Relaxed crystal structures

AgAl2 (Fm-3m), relaxed in r2SCAN:
{"group": "Fm-3m", "cell": {"a": 6.043}, "sites": [["Ag", "4a", 0, 0, 0], ["Al", "8c", 0.25, 0.25, 0.25]]}
